Relaxed structures: Fm-3m Tl2PtCl6(111) on P63/mmc MoTe2(0001)

1 cell of Tl2PtCl6(111) on 4 of MoTe2(0001), with [01-1] along [11-20]; the film is strained by +3.4% and +3.4% in the plane and −2.3% along its normal. The learned potential PET-MAD placed the film on the substrate, for up to three pairs of terminations. DFT then relaxed up to 6 Å on each side of the interface, with the rest of the substrate held and the rest of the film rigid, and the same atoms of each slab alone.

The interface (24 Cl, 16 Mo, 4 Pt, 32 Te and 8 Tl atoms), relaxed in r2SCAN+rVV10:
84
Lattice="7.0916 0 0 -3.5458 6.1415 0 0 0 60.48" pbc="T T F"
Te 1.768 1.024 6.547
Te 5.314 1.024 6.547
Te -0.005 4.094 6.547
Te 3.541 4.094 6.547
Mo -0.007 2.048 8.336
Mo 3.539 2.048 8.336
Mo -1.78 5.119 8.336
Mo 1.766 5.119 8.336
Te 1.767 1.024 10.13
Te 5.313 1.024 10.13
Te -0.006 4.094 10.13
Te 3.54 4.094 10.13
Te 0 2.047 13.608
Te 3.546 2.047 13.608
Te -1.773 5.118 13.608
Te 1.773 5.118 13.608
Mo 1.773 1.024 15.403
Mo 5.319 1.024 15.403
Mo 0 4.094 15.403
Mo 3.546 4.094 15.403
Te 0 2.047 17.199
Te 3.546 2.047 17.199
Te -1.773 5.118 17.199
Te 1.773 5.118 17.199
Te 1.773 1.024 20.728
Te 5.319 1.024 20.728
Te 0 4.094 20.728
Te 3.546 4.094 20.728
Mo 0 2.047 22.523
Mo 3.546 2.047 22.523
Mo -1.773 5.118 22.523
Mo 1.773 5.118 22.523
Te 1.773 1.024 24.318
Te 5.319 1.024 24.318
Te 0 4.094 24.318
Te 3.546 4.094 24.318
Te 0.009 2.057 27.779
Te 3.555 2.061 27.787
Te -1.767 5.125 27.787
Te 1.786 5.125 27.787
Mo 1.78 1.034 29.574
Mo 5.33 1.034 29.574
Mo 0.009 4.102 29.574
Mo 3.555 4.104 29.588
Te 3.556 2.049 31.37
Te 0.01 2.057 31.362
Te -1.757 5.131 31.371
Te 1.776 5.131 31.37
Cl 0.002 0.146 34.56
Cl 1.694 3.023 34.555
Cl -1.64 3.052 34.558
Tl 3.568 0.03 34.775
Pt 0.02 2.074 35.87
Cl 1.674 1.101 37.208
Cl 5.441 1.129 37.208
Cl 0.039 3.995 37.206
Tl 3.568 4.125 37.244
Tl 0.025 2.074 40.067
Cl 3.509 2.195 40.088
Cl -1.824 5.035 40.089
Cl 1.923 5.138 40.09
Pt 3.566 4.124 41.406
Tl 3.566 0.026 42.746
Cl 5.205 3.102 42.72
Cl 1.875 3.204 42.727
Cl -3.47 6.053 42.726
Tl 3.57 4.122 45.538
Cl 5.267 0.94 45.56
Cl 1.923 1.043 45.561
Cl -0.037 4.242 45.56
Pt 3.566 0.03 46.877
Cl 3.622 1.959 48.197
Tl 0.02 2.074 48.217
Cl 1.659 5.149 48.191
Cl -1.67 5.251 48.199
Tl 3.568 0.026 51.128
Cl 0.009 0.154 51.179
Cl -1.631 3.033 51.178
Cl 1.683 3.016 51.176
Pt 0.024 2.07 52.531
Tl 3.58 4.135 53.7
Cl 1.683 1.105 53.857
Cl 5.449 1.117 53.857
Cl 0.033 3.989 53.86

The strained slab of Fm-3m Tl2PtCl6(111) alone (24 Cl, 4 Pt and 8 Tl atoms), relaxed in r2SCAN+rVV10:
36
Lattice="7.0916 0 0 -3.5458 6.1415 0 0 0 33.6" pbc="T T F"
Cl 0.005 0.156 7.221
Cl 1.7 3.027 7.221
Cl -1.634 3.056 7.223
Tl 3.581 0.032 7.549
Pt 0.025 2.08 8.525
Tl 3.574 4.129 9.835
Cl 1.678 1.106 9.872
Cl 5.447 1.138 9.874
Cl 0.045 3.997 9.873
Tl 0.03 2.082 12.722
Cl 3.514 2.203 12.744
Cl -1.819 5.042 12.745
Cl 1.928 5.145 12.745
Pt 3.571 4.132 14.062
Tl 3.571 0.034 15.402
Cl 5.21 3.11 15.375
Cl 1.88 3.212 15.383
Cl -3.465 6.061 15.382
Cl 5.272 0.948 18.216
Cl 1.928 1.051 18.217
Tl 3.575 4.129 18.194
Cl -0.032 4.25 18.215
Pt 3.571 0.037 19.533
Cl 1.664 5.157 20.847
Cl 3.627 1.967 20.853
Tl 0.025 2.081 20.873
Cl -1.665 5.259 20.854
Tl 3.573 0.033 23.784
Cl 0.014 0.161 23.835
Cl -1.626 3.041 23.833
Cl 1.688 3.024 23.832
Pt 0.029 2.078 25.187
Tl 3.585 4.143 26.355
Cl 1.688 1.112 26.512
Cl 5.454 1.125 26.512
Cl 0.038 3.997 26.516
